Relaxed structures from a DFT study of Ti at the Σ19 (331)[1-10] symmetric tilt grain boundary in fcc Cu

They can include metastable forms and reference structures, such as a clean host or a free molecule. Learned potentials proposed many of the starting structures, and made any amorphous part.

A periodic cell (Cu223Ti), relaxed in r2SCAN with the first 40 atoms held:
224
Lattice="10.1135 0 0 5.0567 11.0209 0 0 0 23.4153" pbc="T T T"
Cu 6.321 10.588 0.041
Cu 8.849 10.588 0.041
Cu 11.377 10.588 0.041
Cu 13.906 10.588 0.041
Cu 3.793 7.366 0.924
Cu 6.321 7.366 0.924
Cu 8.849 7.366 0.924
Cu 11.377 7.366 0.924
Cu 2.528 1.456 1.102
Cu 5.057 1.456 1.102
Cu 7.585 1.456 1.102
Cu 10.113 1.456 1.102
Cu 3.793 3.481 1.735
Cu 6.321 3.481 1.735
Cu 8.849 3.481 1.735
Cu 11.377 3.481 1.735
Cu 5.057 9.271 1.764
Cu 7.585 9.271 1.764
Cu 10.113 9.271 1.764
Cu 12.641 9.271 1.764
Cu 2.528 3.761 21.651
Cu 5.057 3.761 21.651
Cu 7.585 3.761 21.651
Cu 10.113 3.761 21.651
Cu 6.321 8.992 21.681
Cu 8.849 8.992 21.681
Cu 11.377 8.992 21.681
Cu 13.906 8.992 21.681
Cu 5.057 6.966 22.313
Cu 7.585 6.966 22.313
Cu 10.113 6.966 22.313
Cu 12.641 6.966 22.313
Cu 1.264 1.856 22.492
Cu 3.793 1.856 22.492
Cu 6.321 1.856 22.492
Cu 8.849 1.856 22.492
Cu 3.793 5.078 23.374
Cu 6.321 5.078 23.374
Cu 8.849 5.078 23.374
Cu 11.377 5.078 23.374
Cu 5.056 5.633 2.31
Cu 7.585 5.632 2.311
Cu 10.112 5.631 2.305
Cu 12.64 5.632 2.312
Cu 1.263 0.131 2.715
Cu 3.791 0.131 2.714
Cu 6.32 0.131 2.714
Cu 8.847 0.131 2.715
Cu 3.791 7.699 3.341
Cu 6.318 7.7 3.341
Cu 8.847 7.7 3.341
Cu 11.376 7.699 3.342
Cu 2.527 2.164 3.48
Cu 5.055 2.163 3.477
Cu 7.583 2.164 3.479
Cu 10.112 2.167 3.475
Cu 3.793 4.259 4.114
Cu 6.318 4.259 4.113
Cu 8.848 4.259 4.114
Cu 11.376 4.259 4.114
Cu 5.054 9.695 4.283
Cu 7.584 9.694 4.282
Cu 10.111 9.695 4.282
Cu 12.639 9.694 4.282
Cu 5.055 6.269 4.929
Cu 7.583 6.266 4.929
Cu 10.112 6.267 4.922
Cu 12.641 6.266 4.929
Cu 1.258 0.706 5.131
Cu 3.791 0.702 5.132
Cu 6.319 0.702 5.132
Cu 8.852 0.706 5.13
Cu 2.526 2.776 5.84
Cu 5.055 2.774 5.842
Cu 7.584 2.776 5.839
Cu 10.112 2.775 5.843
Cu 6.32 8.268 5.86
Cu 8.847 8.262 5.86
Cu 11.376 8.262 5.86
Cu 13.902 8.268 5.861
Cu 3.79 4.832 6.57
Cu 6.319 4.831 6.57
Cu 8.847 4.832 6.567
Cu 11.376 4.833 6.568
Cu 5.054 10.282 6.78
Cu 7.575 10.288 6.765
Cu 10.111 10.268 6.77
Cu 12.646 10.287 6.764
Cu 5.055 6.843 7.44
Cu 7.582 6.844 7.449
Cu 12.642 6.845 7.45
Cu 10.111 6.841 7.463
Cu 1.257 1.294 7.562
Cu 3.795 1.279 7.553
Cu 6.314 1.279 7.552
Cu 8.851 1.294 7.561
Cu 2.535 3.357 8.211
Cu 5.054 3.365 8.22
Cu 7.574 3.356 8.21
Cu 10.111 3.376 8.221
Cu 6.316 8.84 8.362
Cu 8.839 8.839 8.36
Cu 11.385 8.838 8.36
Cu 13.907 8.839 8.363
Cu 3.797 5.39 9.015
Cu 6.312 5.389 9.015
Cu 8.826 5.388 9.01
Cu 11.396 5.389 9.011
Cu 7.559 10.944 9.321
Cu 10.111 10.933 9.336
Cu 12.662 10.944 9.321
Cu 5.054 10.933 9.359
Cu 3.785 2.012 9.943
Cu 6.319 2.012 9.943
Cu 1.254 2.034 9.962
Cu 8.851 2.033 9.962
Cu 5.053 7.28 9.968
Cu 7.559 7.287 10.007
Cu 12.661 7.286 10.011
Ti 10.11 7.304 10.153
Cu 2.54 4.021 10.601
Cu 5.053 4.012 10.611
Cu 7.566 4.02 10.601
Cu 10.11 4.063 10.605
Cu 8.777 9.332 10.734
Cu 11.441 9.333 10.735
Cu 6.296 9.228 10.759
Cu 13.921 9.23 10.759
Cu 8.775 5.831 11.747
Cu 11.438 5.831 11.747
Cu 3.81 5.899 11.677
Cu 6.292 5.9 11.675
Cu 1.278 0.456 11.763
Cu 3.807 0.5 11.793
Cu 6.318 0.502 11.794
Cu 8.846 0.457 11.764
Cu 8.857 3.538 12.612
Cu 11.378 3.536 12.611
Cu 3.789 3.605 12.641
Cu 6.331 3.607 12.641
Cu 5.057 9.548 12.811
Cu 7.582 9.544 12.804
Cu 10.114 9.53 12.753
Cu 12.646 9.545 12.804
Cu 3.793 7.508 13.445
Cu 6.325 7.508 13.444
Cu 8.856 7.511 13.416
Cu 11.374 7.51 13.416
Cu 2.537 1.712 13.534
Cu 5.06 1.74 13.541
Cu 7.584 1.714 13.536
Cu 10.117 1.691 13.526
Cu 2.534 5.342 14.04
Cu 7.583 5.342 14.041
Cu 10.115 5.333 14.003
Cu 5.059 5.356 14.024
Cu 6.33 10.843 14.446
Cu 8.862 10.844 14.427
Cu 11.37 10.845 14.428
Cu 13.902 10.843 14.445
Cu 3.797 3.3 15.074
Cu 6.32 3.3 15.075
Cu 8.852 3.297 15.057
Cu 11.379 3.297 15.055
Cu 5.06 8.829 15.193
Cu 7.593 8.827 15.189
Cu 10.117 8.83 15.172
Cu 12.64 8.827 15.19
Cu 3.794 6.747 15.827
Cu 6.325 6.747 15.827
Cu 8.854 6.745 15.812
Cu 11.378 6.746 15.812
Cu 2.532 1.295 16.011
Cu 5.058 1.289 16.016
Cu 7.584 1.294 16.012
Cu 10.115 1.293 16.011
Cu 2.529 4.741 16.639
Cu 5.059 4.745 16.639
Cu 7.589 4.741 16.64
Cu 10.116 4.742 16.625
Cu 6.323 10.299 16.865
Cu 8.85 10.297 16.858
Cu 11.379 10.297 16.858
Cu 13.907 10.299 16.866
Cu 1.265 2.739 17.568
Cu 3.795 2.738 17.573
Cu 6.32 2.737 17.574
Cu 8.851 2.738 17.569
Cu 5.058 8.243 17.563
Cu 7.587 8.241 17.563
Cu 10.114 8.242 17.552
Cu 12.643 8.241 17.563
Cu 3.792 6.189 18.274
Cu 6.322 6.188 18.275
Cu 8.851 6.188 18.268
Cu 11.377 6.189 18.268
Cu 2.529 0.734 18.504
Cu 5.056 0.731 18.504
Cu 7.585 0.733 18.504
Cu 10.114 0.734 18.506
Cu 2.529 4.175 19.137
Cu 5.057 4.175 19.138
Cu 7.585 4.174 19.137
Cu 10.114 4.176 19.132
Cu 6.321 9.743 19.303
Cu 8.849 9.742 19.299
Cu 11.377 9.742 19.3
Cu 13.905 9.742 19.303
Cu 5.056 7.658 19.933
Cu 7.585 7.658 19.933
Cu 10.112 7.658 19.929
Cu 12.64 7.658 19.934
Cu 1.264 2.184 20.078
Cu 3.793 2.182 20.079
Cu 6.321 2.182 20.079
Cu 8.849 2.183 20.079
Cu 3.791 5.637 20.701
Cu 6.322 5.637 20.702
Cu 8.849 5.637 20.699
Cu 11.376 5.637 20.699
Cu 2.529 0.117 21.102
Cu 5.057 0.116 21.104
Cu 7.585 0.117 21.104
Cu 10.114 0.117 21.105

A periodic cell (Cu223Ti), relaxed in r2SCAN with the first 40 atoms held:
224
Lattice="10.1135 0 0 5.0567 11.0209 0 0 0 23.4153" pbc="T T T"
Cu 6.321 10.588 0.041
Cu 8.849 10.588 0.041
Cu 11.377 10.588 0.041
Cu 13.906 10.588 0.041
Cu 3.793 7.366 0.924
Cu 6.321 7.366 0.924
Cu 8.849 7.366 0.924
Cu 11.377 7.366 0.924
Cu 2.528 1.456 1.102
Cu 5.057 1.456 1.102
Cu 7.585 1.456 1.102
Cu 10.113 1.456 1.102
Cu 3.793 3.481 1.735
Cu 6.321 3.481 1.735
Cu 8.849 3.481 1.735
Cu 11.377 3.481 1.735
Cu 5.057 9.271 1.764
Cu 7.585 9.271 1.764
Cu 10.113 9.271 1.764
Cu 12.641 9.271 1.764
Cu 2.528 3.761 21.651
Cu 5.057 3.761 21.651
Cu 7.585 3.761 21.651
Cu 10.113 3.761 21.651
Cu 6.321 8.992 21.681
Cu 8.849 8.992 21.681
Cu 11.377 8.992 21.681
Cu 13.906 8.992 21.681
Cu 5.057 6.966 22.313
Cu 7.585 6.966 22.313
Cu 10.113 6.966 22.313
Cu 12.641 6.966 22.313
Cu 1.264 1.856 22.492
Cu 3.793 1.856 22.492
Cu 6.321 1.856 22.492
Cu 8.849 1.856 22.492
Cu 3.793 5.078 23.374
Cu 6.321 5.078 23.374
Cu 8.849 5.078 23.374
Cu 11.377 5.078 23.374
Cu 5.056 5.627 2.311
Cu 7.584 5.629 2.309
Cu 10.112 5.63 2.308
Cu 12.642 5.628 2.308
Cu 1.263 0.128 2.716
Cu 3.793 0.131 2.718
Cu 6.317 0.131 2.718
Cu 8.847 0.128 2.716
Cu 3.796 7.701 3.332
Cu 6.313 7.701 3.332
Cu 8.846 7.699 3.336
Cu 11.376 7.699 3.336
Cu 2.528 2.154 3.49
Cu 5.055 2.157 3.489
Cu 7.582 2.153 3.49
Cu 10.112 2.151 3.458
Cu 3.789 4.243 4.121
Cu 6.32 4.243 4.12
Cu 8.842 4.245 4.107
Cu 11.381 4.245 4.108
Cu 5.055 9.688 4.281
Cu 7.585 9.692 4.28
Cu 10.111 9.691 4.284
Cu 12.638 9.691 4.28
Cu 10.111 6.248 4.905
Cu 5.054 6.258 4.919
Cu 7.573 6.268 4.905
Cu 12.65 6.267 4.905
Cu 1.264 0.682 5.141
Cu 3.791 0.689 5.149
Cu 6.319 0.689 5.15
Cu 8.847 0.682 5.141
Cu 10.11 2.746 5.807
Cu 8.854 8.246 5.847
Cu 11.369 8.246 5.846
Cu 3.79 8.262 5.849
Cu 6.32 8.262 5.849
Cu 2.518 2.748 5.869
Cu 7.591 2.749 5.868
Cu 5.055 2.75 5.859
Cu 8.832 4.829 6.547
Cu 11.39 4.829 6.548
Cu 3.795 4.818 6.563
Cu 6.312 4.819 6.562
Cu 7.599 10.24 6.775
Cu 12.623 10.239 6.774
Cu 5.054 10.258 6.78
Cu 10.111 10.255 6.789
Cu 5.055 6.842 7.425
Cu 7.577 6.839 7.424
Cu 10.112 6.826 7.427
Cu 12.647 6.839 7.425
Cu 1.287 1.217 7.592
Cu 3.799 1.246 7.598
Cu 6.309 1.245 7.598
Cu 8.819 1.217 7.592
Cu 2.561 3.344 8.237
Cu 5.054 3.349 8.226
Cu 7.546 3.345 8.235
Ti 10.11 3.324 8.251
Cu 6.32 8.835 8.369
Cu 8.848 8.82 8.375
Cu 11.376 8.82 8.375
Cu 13.904 8.835 8.37
Cu 3.797 5.387 8.995
Cu 6.312 5.387 8.995
Cu 8.829 5.409 9.009
Cu 11.395 5.408 9.009
Cu 5.053 10.915 9.402
Cu 7.589 10.891 9.405
Cu 10.11 10.886 9.406
Cu 12.631 10.891 9.404
Cu 5.053 7.267 9.949
Cu 1.295 2.005 10.039
Cu 3.803 2.015 9.985
Cu 6.303 2.015 9.985
Cu 8.811 2.005 10.039
Cu 7.564 7.278 9.962
Cu 10.11 7.26 9.959
Cu 12.655 7.278 9.961
Cu 5.053 4.048 10.604
Cu 2.524 4.05 10.609
Cu 7.583 4.051 10.608
Cu 10.112 4.077 10.655
Cu 6.305 9.182 10.785
Cu 8.843 9.16 10.791
Cu 11.371 9.159 10.792
Cu 13.909 9.181 10.786
Cu 3.791 5.933 11.669
Cu 6.311 5.933 11.669
Cu 8.834 5.95 11.678
Cu 11.382 5.951 11.68
Cu 1.258 0.404 11.803
Cu 3.785 0.418 11.762
Cu 6.331 0.418 11.762
Cu 8.86 0.404 11.803
Cu 3.799 3.645 12.633
Cu 6.32 3.644 12.632
Cu 8.841 3.649 12.649
Cu 11.389 3.65 12.65
Cu 5.055 9.521 12.827
Cu 7.583 9.536 12.819
Cu 10.112 9.549 12.819
Cu 12.641 9.536 12.82
Cu 2.533 1.744 13.484
Cu 5.058 1.738 13.478
Cu 7.584 1.744 13.484
Cu 10.115 1.752 13.497
Cu 3.79 7.513 13.459
Cu 6.322 7.513 13.459
Cu 8.851 7.527 13.463
Cu 11.375 7.528 13.464
Cu 2.53 5.375 14.03
Cu 5.057 5.374 14.033
Cu 7.584 5.376 14.03
Cu 10.113 5.378 14.023
Cu 6.32 10.878 14.43
Cu 8.849 10.877 14.429
Cu 11.379 10.877 14.429
Cu 13.909 10.878 14.43
Cu 3.795 3.31 15.053
Cu 6.321 3.31 15.053
Cu 8.849 3.311 15.061
Cu 11.379 3.31 15.062
Cu 5.059 8.853 15.205
Cu 7.585 8.855 15.2
Cu 10.115 8.855 15.205
Cu 12.645 8.855 15.201
Cu 3.792 6.764 15.835
Cu 6.323 6.764 15.834
Cu 8.849 6.764 15.834
Cu 11.379 6.764 15.834
Cu 2.529 1.315 15.997
Cu 5.057 1.315 15.995
Cu 7.585 1.314 15.998
Cu 10.113 1.314 16.004
Cu 2.53 4.751 16.633
Cu 5.058 4.752 16.634
Cu 7.585 4.751 16.633
Cu 10.114 4.754 16.633
Cu 6.322 10.321 16.862
Cu 8.849 10.321 16.861
Cu 11.377 10.321 16.861
Cu 13.906 10.321 16.862
Cu 1.264 2.748 17.568
Cu 3.794 2.747 17.566
Cu 6.32 2.747 17.565
Cu 8.849 2.748 17.568
Cu 5.057 8.259 17.569
Cu 7.585 8.26 17.567
Cu 10.113 8.259 17.571
Cu 12.641 8.261 17.567
Cu 3.792 6.198 18.274
Cu 6.322 6.198 18.274
Cu 8.849 6.198 18.274
Cu 11.378 6.198 18.274
Cu 2.528 0.746 18.501
Cu 5.056 0.744 18.501
Cu 7.584 0.745 18.502
Cu 10.113 0.744 18.505
Cu 2.529 4.181 19.134
Cu 5.057 4.181 19.134
Cu 7.585 4.181 19.134
Cu 10.113 4.182 19.134
Cu 6.32 9.754 19.304
Cu 8.848 9.754 19.304
Cu 11.377 9.754 19.304
Cu 13.905 9.753 19.304
Cu 5.056 7.664 19.935
Cu 7.584 7.664 19.934
Cu 10.112 7.663 19.936
Cu 12.641 7.664 19.934
Cu 1.264 2.188 20.079
Cu 3.793 2.189 20.078
Cu 6.319 2.188 20.078
Cu 8.849 2.188 20.079
Cu 3.792 5.639 20.7
Cu 6.32 5.639 20.701
Cu 8.848 5.639 20.701
Cu 11.377 5.639 20.7
Cu 2.528 0.12 21.105
Cu 5.056 0.119 21.104
Cu 7.585 0.12 21.105
Cu 10.113 0.119 21.108

A periodic cell (Cu223Ti), relaxed in r2SCAN with the first 40 atoms held:
224
Lattice="10.1135 0 0 5.0567 11.0209 0 0 0 23.4153" pbc="T T T"
Cu 6.321 10.588 0.041
Cu 8.849 10.588 0.041
Cu 11.377 10.588 0.041
Cu 13.906 10.588 0.041
Cu 3.793 7.366 0.924
Cu 6.321 7.366 0.924
Cu 8.849 7.366 0.924
Cu 11.377 7.366 0.924
Cu 2.528 1.456 1.102
Cu 5.057 1.456 1.102
Cu 7.585 1.456 1.102
Cu 10.113 1.456 1.102
Cu 3.793 3.481 1.735
Cu 6.321 3.481 1.735
Cu 8.849 3.481 1.735
Cu 11.377 3.481 1.735
Cu 5.057 9.271 1.764
Cu 7.585 9.271 1.764
Cu 10.113 9.271 1.764
Cu 12.641 9.271 1.764
Cu 2.528 3.761 21.651
Cu 5.057 3.761 21.651
Cu 7.585 3.761 21.651
Cu 10.113 3.761 21.651
Cu 6.321 8.992 21.681
Cu 8.849 8.992 21.681
Cu 11.377 8.992 21.681
Cu 13.906 8.992 21.681
Cu 5.057 6.966 22.313
Cu 7.585 6.966 22.313
Cu 10.113 6.966 22.313
Cu 12.641 6.966 22.313
Cu 1.264 1.856 22.492
Cu 3.793 1.856 22.492
Cu 6.321 1.856 22.492
Cu 8.849 1.856 22.492
Cu 3.793 5.078 23.374
Cu 6.321 5.078 23.374
Cu 8.849 5.078 23.374
Cu 11.377 5.078 23.374
Cu 5.057 5.625 2.313
Cu 7.583 5.626 2.312
Cu 10.112 5.628 2.308
Cu 12.642 5.628 2.309
Cu 1.263 0.131 2.705
Cu 3.792 0.128 2.715
Cu 6.319 0.126 2.714
Cu 8.847 0.128 2.715
Cu 3.792 7.69 3.338
Cu 6.319 7.688 3.339
Cu 8.846 7.691 3.337
Cu 11.376 7.695 3.336
Cu 2.526 2.153 3.479
Cu 5.057 2.155 3.482
Cu 7.581 2.155 3.482
Cu 10.112 2.154 3.48
Cu 3.793 4.24 4.121
Cu 6.32 4.243 4.124
Cu 8.846 4.239 4.121
Cu 11.376 4.244 4.092
Cu 5.061 9.688 4.27
Cu 7.576 9.688 4.271
Cu 10.11 9.684 4.279
Cu 12.641 9.684 4.279
Cu 5.054 6.249 4.928
Cu 7.585 6.249 4.928
Cu 10.108 6.25 4.911
Cu 12.645 6.249 4.912
Cu 1.263 0.68 5.131
Cu 3.792 0.684 5.134
Cu 6.319 0.684 5.138
Cu 8.848 0.684 5.134
Cu 2.528 2.745 5.842
Cu 10.112 2.745 5.842
Cu 11.376 8.24 5.841
Cu 3.805 8.262 5.839
Cu 8.834 8.262 5.839
Cu 5.055 2.75 5.853
Cu 7.584 2.749 5.853
Cu 6.319 8.249 5.854
Cu 11.375 4.798 6.536
Cu 3.786 4.808 6.581
Cu 6.319 4.809 6.575
Cu 8.852 4.809 6.58
Cu 10.119 10.241 6.773
Cu 12.632 10.241 6.773
Cu 5.054 10.254 6.772
Cu 7.584 10.254 6.772
Cu 5.06 6.823 7.437
Cu 7.578 6.823 7.437
Cu 10.093 6.835 7.41
Cu 12.661 6.836 7.411
Cu 1.262 1.244 7.559
Cu 3.806 1.23 7.56
Cu 6.318 1.246 7.577
Cu 8.831 1.23 7.56
Cu 2.548 3.308 8.213
Cu 5.064 3.338 8.226
Cu 7.573 3.337 8.226
Cu 10.087 3.308 8.213
Cu 6.32 8.821 8.364
Cu 8.844 8.819 8.364
Cu 11.377 8.798 8.368
Cu 13.91 8.82 8.364
Cu 3.815 5.363 9.032
Cu 6.319 5.366 9.021
Cu 8.823 5.365 9.031
Ti 11.375 5.358 9.046
Cu 5.055 10.886 9.36
Cu 7.58 10.885 9.36
Cu 10.113 10.875 9.368
Cu 12.636 10.875 9.368
Cu 1.26 1.981 9.936
Cu 3.805 1.974 9.935
Cu 8.829 1.975 9.936
Cu 6.317 1.984 9.956
Cu 5.058 7.269 9.964
Cu 7.576 7.269 9.964
Cu 10.084 7.3 9.989
Cu 12.665 7.3 9.987
Cu 5.059 3.992 10.628
Cu 7.576 3.994 10.628
Cu 2.55 3.936 10.656
Cu 10.085 3.938 10.657
Cu 6.315 9.182 10.779
Cu 8.819 9.217 10.779
Cu 11.371 9.19 10.783
Cu 13.924 9.218 10.78
Cu 3.779 5.905 11.662
Cu 6.314 5.916 11.663
Cu 8.85 5.906 11.663
Cu 11.373 5.905 11.679
Cu 1.266 0.436 11.761
Cu 6.323 0.431 11.768
Cu 3.792 0.455 11.769
Cu 8.853 0.455 11.771
Cu 3.815 3.67 12.694
Cu 6.324 3.663 12.667
Cu 8.831 3.67 12.695
Cu 11.379 3.668 12.68
Cu 5.057 9.557 12.816
Cu 7.582 9.556 12.816
Cu 10.104 9.558 12.808
Cu 12.648 9.558 12.808
Cu 3.794 7.525 13.437
Cu 6.321 7.529 13.436
Cu 8.847 7.526 13.437
Cu 11.377 7.535 13.442
Cu 5.06 1.75 13.491
Cu 7.583 1.75 13.493
Cu 2.531 1.756 13.488
Cu 10.114 1.756 13.488
Cu 5.059 5.398 14.045
Cu 7.583 5.398 14.045
Cu 2.529 5.396 14.055
Cu 10.113 5.396 14.055
Cu 6.322 10.888 14.427
Cu 8.848 10.886 14.429
Cu 11.378 10.881 14.423
Cu 13.908 10.886 14.43
Cu 3.791 3.315 15.083
Cu 6.321 3.317 15.072
Cu 8.851 3.314 15.083
Cu 11.378 3.316 15.075
Cu 5.059 8.859 15.193
Cu 7.586 8.859 15.193
Cu 10.113 8.86 15.19
Cu 12.645 8.86 15.19
Cu 3.795 6.778 15.835
Cu 6.322 6.778 15.834
Cu 8.849 6.778 15.835
Cu 11.378 6.777 15.835
Cu 2.528 1.317 16.002
Cu 5.057 1.316 16
Cu 7.586 1.315 16.001
Cu 10.114 1.316 16.003
Cu 2.529 4.763 16.647
Cu 5.057 4.764 16.641
Cu 7.586 4.764 16.64
Cu 10.114 4.763 16.647
Cu 6.321 10.323 16.858
Cu 8.849 10.322 16.859
Cu 11.378 10.323 16.854
Cu 13.907 10.321 16.86
Cu 8.849 2.749 17.573
Cu 1.264 2.752 17.571
Cu 3.793 2.75 17.573
Cu 6.321 2.751 17.571
Cu 5.058 8.265 17.567
Cu 7.584 8.265 17.567
Cu 10.114 8.265 17.564
Cu 12.641 8.265 17.563
Cu 3.793 6.206 18.277
Cu 6.321 6.204 18.277
Cu 8.849 6.206 18.277
Cu 11.378 6.206 18.278
Cu 2.528 0.746 18.501
Cu 5.057 0.745 18.501
Cu 7.584 0.745 18.501
Cu 10.113 0.746 18.501
Cu 2.529 4.185 19.139
Cu 5.056 4.185 19.136
Cu 7.585 4.185 19.136
Cu 10.113 4.185 19.139
Cu 6.321 9.756 19.302
Cu 8.849 9.755 19.303
Cu 11.377 9.755 19.301
Cu 13.906 9.755 19.303
Cu 5.056 7.667 19.935
Cu 7.583 7.667 19.935
Cu 10.112 7.668 19.934
Cu 12.641 7.668 19.934
Cu 1.264 2.189 20.078
Cu 3.792 2.188 20.079
Cu 6.321 2.189 20.08
Cu 8.849 2.188 20.079
Cu 3.792 5.641 20.702
Cu 6.32 5.641 20.702
Cu 8.848 5.641 20.702
Cu 11.377 5.642 20.702
Cu 2.528 0.12 21.104
Cu 5.056 0.119 21.105
Cu 7.585 0.119 21.103
Cu 10.114 0.119 21.104

A slab (Cu223Ti), relaxed in r2SCAN with the first 40 atoms held:
224
Lattice="10.1135 0 0 5.0567 11.0209 0 0 0 35.09" pbc="T T F"
Cu 2.552 3.727 16.193
Cu 5.08 3.727 16.193
Cu 7.609 3.727 16.193
Cu 10.136 3.727 16.193
Cu 6.344 9.017 16.222
Cu 8.873 9.017 16.222
Cu 11.401 9.017 16.222
Cu 13.929 9.017 16.222
Cu 5.08 7.002 16.866
Cu 7.609 7.002 16.866
Cu 10.136 7.002 16.866
Cu 12.665 7.002 16.866
Cu 1.288 1.802 16.977
Cu 3.816 1.802 16.977
Cu 6.344 1.802 16.977
Cu 8.873 1.802 16.977
Cu 3.816 5.092 17.889
Cu 6.344 5.092 17.889
Cu 8.873 5.092 17.889
Cu 11.401 5.092 17.889
Cu 6.344 10.6 18.014
Cu 8.873 10.6 18.014
Cu 11.401 10.6 18.014
Cu 13.929 10.6 18.014
Cu 3.816 7.354 18.901
Cu 6.344 7.354 18.901
Cu 8.873 7.354 18.901
Cu 11.401 7.354 18.901
Cu 2.552 1.525 19.023
Cu 5.08 1.525 19.023
Cu 7.609 1.525 19.023
Cu 10.136 1.525 19.023
Cu 3.816 3.534 19.698
Cu 6.344 3.534 19.698
Cu 8.873 3.534 19.698
Cu 11.401 3.534 19.698
Cu 5.08 9.261 19.727
Cu 7.609 9.261 19.727
Cu 10.136 9.261 19.727
Cu 12.665 9.261 19.727
Cu 5.085 5.941 6.326
Cu 1.296 0.434 6.462
Cu 3.826 0.449 6.461
Cu 6.345 0.448 6.46
Cu 8.874 0.433 6.462
Cu 7.601 5.909 6.496
Cu 10.142 5.928 6.477
Cu 12.684 5.906 6.496
Cu 3.81 3.837 7.031
Cu 6.361 3.839 7.032
Cu 8.893 3.898 7.163
Cu 11.392 3.897 7.162
Cu 10.141 9.447 7.171
Cu 5.085 9.456 7.16
Cu 7.63 9.466 7.169
Cu 12.653 9.466 7.169
Cu 3.81 7.478 7.921
Cu 6.357 7.478 7.92
Cu 2.546 1.913 7.962
Cu 5.085 1.921 7.963
Cu 7.623 1.913 7.961
Cu 10.141 1.907 7.954
Cu 8.881 7.451 7.951
Cu 11.402 7.451 7.951
Ti 5.084 5.334 8.665
Cu 2.522 5.353 8.83
Cu 7.645 5.354 8.83
Cu 10.14 5.37 8.827
Cu 6.346 10.877 8.837
Cu 8.877 10.891 8.838
Cu 11.403 10.891 8.839
Cu 13.934 10.878 8.837
Cu 3.8 3.289 9.621
Cu 6.366 3.288 9.621
Cu 8.883 3.301 9.624
Cu 11.395 3.301 9.624
Cu 5.082 8.845 9.635
Cu 7.613 8.855 9.635
Cu 10.139 8.861 9.641
Cu 12.665 8.855 9.636
Cu 3.81 6.824 10.434
Cu 6.355 6.825 10.434
Cu 8.881 6.832 10.441
Cu 11.399 6.832 10.441
Cu 2.543 1.277 10.472
Cu 5.083 1.291 10.467
Cu 7.623 1.276 10.473
Cu 10.14 1.286 10.46
Cu 2.559 4.756 11.238
Cu 5.083 4.755 11.242
Cu 7.608 4.756 11.239
Cu 10.14 4.762 11.239
Cu 6.341 10.294 11.307
Cu 8.874 10.307 11.306
Cu 11.405 10.307 11.307
Cu 13.939 10.294 11.308
Cu 1.29 2.72 12.089
Cu 3.818 2.717 12.093
Cu 6.347 2.717 12.093
Cu 8.876 2.72 12.089
Cu 5.083 8.276 12.097
Cu 7.618 8.297 12.102
Cu 10.139 8.292 12.098
Cu 12.661 8.299 12.102
Cu 3.817 6.218 12.855
Cu 6.348 6.218 12.856
Cu 8.873 6.22 12.854
Cu 11.406 6.219 12.855
Cu 2.553 0.713 12.977
Cu 5.083 0.71 12.974
Cu 7.613 0.713 12.977
Cu 10.14 0.714 12.971
Cu 2.555 4.171 13.687
Cu 5.084 4.171 13.696
Cu 7.612 4.171 13.686
Cu 10.14 4.175 13.683
Cu 6.347 9.747 13.806
Cu 13.932 9.747 13.806
Cu 8.879 9.752 13.814
Cu 11.401 9.751 13.814
Cu 5.084 7.679 14.486
Cu 7.612 7.677 14.487
Cu 10.141 7.677 14.486
Cu 12.67 7.676 14.486
Cu 1.29 2.162 14.576
Cu 3.821 2.159 14.575
Cu 6.349 2.159 14.574
Cu 8.879 2.161 14.576
Cu 3.818 5.636 15.269
Cu 6.347 5.636 15.27
Cu 8.876 5.635 15.271
Cu 11.402 5.634 15.271
Cu 2.553 0.103 15.588
Cu 5.082 0.105 15.598
Cu 7.611 0.102 15.59
Cu 10.139 0.101 15.59
Cu 5.08 5.649 20.298
Cu 7.609 5.649 20.299
Cu 10.137 5.649 20.299
Cu 12.665 5.649 20.299
Cu 1.289 0.157 20.623
Cu 3.817 0.157 20.625
Cu 6.345 0.157 20.624
Cu 8.873 0.157 20.624
Cu 3.813 7.695 21.319
Cu 6.342 7.695 21.319
Cu 8.871 7.695 21.319
Cu 11.399 7.695 21.319
Cu 2.551 2.192 21.416
Cu 5.079 2.192 21.416
Cu 7.606 2.192 21.415
Cu 10.135 2.192 21.415
Cu 3.813 4.27 22.094
Cu 6.342 4.27 22.094
Cu 8.87 4.269 22.094
Cu 11.399 4.269 22.095
Cu 5.078 9.71 22.215
Cu 7.607 9.71 22.215
Cu 10.135 9.71 22.216
Cu 12.663 9.71 22.215
Cu 5.078 6.258 22.92
Cu 7.606 6.258 22.921
Cu 10.135 6.257 22.92
Cu 12.663 6.258 22.921
Cu 1.286 0.733 23.041
Cu 3.814 0.733 23.042
Cu 6.343 0.733 23.042
Cu 8.871 0.733 23.041
Cu 2.552 2.803 23.804
Cu 5.08 2.804 23.803
Cu 7.608 2.803 23.804
Cu 10.136 2.804 23.803
Cu 3.815 8.26 23.814
Cu 6.343 8.26 23.814
Cu 8.872 8.259 23.815
Cu 11.4 8.259 23.815
Cu 3.814 4.83 24.587
Cu 6.343 4.83 24.587
Cu 8.871 4.83 24.587
Cu 11.4 4.83 24.587
Cu 5.079 10.302 24.665
Cu 7.607 10.301 24.664
Cu 10.136 10.301 24.665
Cu 12.664 10.301 24.664
Cu 5.079 6.824 25.436
Cu 7.608 6.824 25.436
Cu 10.136 6.823 25.436
Cu 12.665 6.824 25.436
Cu 1.287 1.327 25.457
Cu 3.816 1.327 25.458
Cu 6.344 1.327 25.458
Cu 8.872 1.327 25.457
Cu 2.551 3.383 26.228
Cu 5.079 3.383 26.228
Cu 7.607 3.383 26.229
Cu 10.136 3.383 26.228
Cu 6.343 8.856 26.263
Cu 8.872 8.855 26.263
Cu 11.4 8.855 26.263
Cu 13.929 8.856 26.263
Cu 3.815 5.426 27.103
Cu 6.344 5.426 27.103
Cu 8.872 5.426 27.104
Cu 11.4 5.426 27.104
Cu 5.08 10.937 27.141
Cu 7.609 10.936 27.14
Cu 10.137 10.936 27.141
Cu 12.665 10.936 27.14
Cu 1.287 1.922 27.894
Cu 3.816 1.922 27.895
Cu 6.344 1.922 27.895
Cu 8.872 1.922 27.894
Cu 5.08 7.402 27.911
Cu 7.608 7.402 27.911
Cu 10.137 7.402 27.911
Cu 12.665 7.402 27.911
Cu 2.552 3.932 28.594
Cu 5.08 3.932 28.594
Cu 7.609 3.932 28.595
Cu 10.137 3.932 28.594
Cu 6.346 9.417 28.613
Cu 8.874 9.417 28.614
Cu 11.402 9.417 28.614
Cu 13.931 9.417 28.613
